Relaxed structures from a DFT study of one impact of a neutral 25 eV Ar atom on bare Si(100), with buckled dimers (p(2×2)); incident along the normal, on a line that passes 1.31 Å from Si 0.7 Å below the top and 0.90 Å from Si 1.4 Å below the top

They can include metastable forms, forms that only their symmetry keeps from distorting, and reference structures, such as a clean host or a free molecule. Many lattices were held, and may come from another functional. Learned potentials proposed many of the starting structures, and made any amorphous part.

A slab after an impact (32 H and 144 Si atoms), relaxed in r2SCAN with the first 64 atoms held:
176
Lattice="10.8715 10.8715 0 -10.8715 10.8715 0 0 0 25.9" pbc="T T F"
H -1.903 3.509 2
H 3.515 3.532 2.007
H -0.791 4.62 2
H 4.622 4.638 2.007
H -4.622 6.233 2.007
H 0.791 6.251 2
H -3.515 7.339 2.007
H 1.903 7.362 2
H -7.338 8.945 2
H 3.533 8.945 2
H -1.92 8.968 2.007
H 8.951 8.968 2.007
H -6.227 10.056 2
H -0.814 10.074 2.007
H 4.644 10.056 2
H 10.057 10.074 2.007
H -10.057 11.669 2.007
H -4.644 11.687 2
H 0.814 11.669 2.007
H 6.227 11.687 2
H -8.951 12.775 2.007
H -3.533 12.798 2
H 1.92 12.775 2.007
H 7.338 12.798 2
H -1.903 14.381 2
H 3.515 14.404 2.007
H -0.791 15.492 2
H 4.621 15.51 2.007
H -4.622 17.105 2.007
H 0.791 17.123 2
H -3.515 18.211 2.007
H 1.903 18.234 2
Si 0 0 2.928
Si -2.718 2.718 2.928
Si 2.718 2.718 2.928
Si -5.436 5.436 2.928
Si 0 5.436 2.928
Si 5.436 5.436 2.928
Si -8.154 8.154 2.928
Si -2.718 8.154 2.928
Si 2.718 8.154 2.928
Si 8.154 8.154 2.928
Si -5.436 10.872 2.928
Si 0 10.872 2.928
Si 5.436 10.872 2.928
Si -2.718 13.589 2.928
Si 2.718 13.589 2.928
Si 0 16.307 2.928
Si -1.359 1.359 4.287
Si -4.077 4.077 4.287
Si 1.359 4.077 4.287
Si -6.795 6.795 4.287
Si -1.359 6.795 4.287
Si 4.077 6.795 4.287
Si -9.513 9.513 4.287
Si -4.077 9.513 4.287
Si 1.359 9.513 4.287
Si 6.795 9.513 4.287
Si -6.795 12.231 4.287
Si -1.359 12.231 4.287
Si 4.077 12.231 4.287
Si -4.077 14.948 4.287
Si 1.359 14.948 4.287
Si -1.359 17.666 4.287
Si -2.72 5.439 5.625
Si 2.714 5.433 5.649
Si 0.001 8.161 5.628
Si 5.416 8.166 5.637
Si -8.139 10.844 5.646
Si 2.701 10.895 5.622
Si 8.16 10.873 5.648
Si -5.436 13.583 5.625
Si 5.44 13.592 5.62
Si -2.72 16.312 5.619
Si 0.004 19.025 5.623
Si 0.021 2.696 5.659
Si -5.434 8.146 5.67
Si -2.717 10.868 5.659
Si -0.006 13.599 5.659
Si 2.72 16.308 5.661
Si 6.766 6.765 6.949
Si -1.334 4.117 6.96
Si -4.046 6.786 7.018
Si 1.367 6.836 6.987
Si -1.323 9.518 7.007
Si 4.056 9.561 6.969
Si -9.503 12.148 7.021
Si -4.107 12.23 6.998
Si 1.384 12.253 7.011
Si 6.801 12.265 6.979
Si -6.819 14.893 6.982
Si 4.115 14.943 6.996
Si -1.378 14.979 6.999
Si 1.336 17.683 7
Si -1.355 20.355 6.983
Si -6.82 9.479 7.051
Si -2.656 2.738 8.294
Si 0 5.492 8.327
Si 8.097 8.146 8.274
Si 2.704 8.228 8.34
Si 5.381 10.953 8.31
Si -2.762 13.623 8.325
Si -5.459 16.265 8.292
Si -5.365 5.373 8.377
Si -2.666 8.144 8.359
Si -5.47 10.876 8.379
Si 0.043 10.887 8.369
Si -8.138 13.503 8.367
Si 2.741 13.632 8.372
Si -0.069 16.394 8.363
Si 2.692 18.96 8.436
Si 0.06 21.598 8.396
Si 6.75 9.557 9.549
Si -1.283 1.343 9.567
Si 1.365 4.081 9.579
Si 4.091 6.819 9.571
Si -4.042 9.529 9.64
Si -1.344 12.299 9.615
Si 1.374 15.067 9.63
Si -4.188 14.892 9.719
Si 4.134 17.589 9.712
Si -1.531 17.686 9.732
Si -3.936 4.059 9.756
Si -1.291 6.848 9.788
Si 1.408 9.574 9.812
Si 4.095 12.293 9.788
Si -6.85 12.139 9.851
Si 1.306 20.182 9.926
Si 8.159 10.896 10.825
Si 0.056 2.692 10.933
Si 2.722 5.459 10.872
Si 5.403 8.218 10.912
Si -2.676 10.916 10.948
Si -0.027 13.737 10.901
Si -5.341 8.117 10.962
Si 5.646 13.504 11.116
Si 2.854 16.158 11.137
Si -2.92 16.309 11.063
Si -2.578 5.426 11.158
Si 0.056 8.226 11.21
Si 2.743 10.974 11.219
Si -5.498 13.561 11.183
Si -8.201 10.726 11.273
Si -0.232 18.856 11.299
Si 9.391 9.654 12.346
Si -1.27 15.239 12.31
Si 4.011 4.207 12.393
Si 1.403 6.677 12.408
Si -3.978 6.846 12.392
Si 6.552 6.782 12.437
Si 6.9 12.038 12.407
Si -4 12.206 12.427
Si 1.296 12.504 12.374
Si 1.187 1.264 12.509
Si -1.128 4.077 12.467
Si -6.707 9.279 12.488
Si 4.227 9.591 12.477
Si -1.22 9.823 12.454
Si 4.568 15.003 12.491
Si 7.36 8.834 13.147
Si -1.927 13.145 13.135
Si 2.485 14.446 13.117
Si -1.942 2.013 13.171
Si 1.976 3.358 13.168
Si 3.448 7.499 13.161
Si -3.15 8.83 13.249
Si 1.741 16.67 13.224
Si -0.429 17.328 13.173
Si 3.642 17.95 13.357
Si -4.846 10.297 13.542
Si -0.354 11.592 13.817
Si 0.512 5.016 13.886
Si -5.414 5.78 13.878
Si 4.922 5.851 13.874
Si 5.897 10.477 13.903
Si 10.369 11.212 13.879
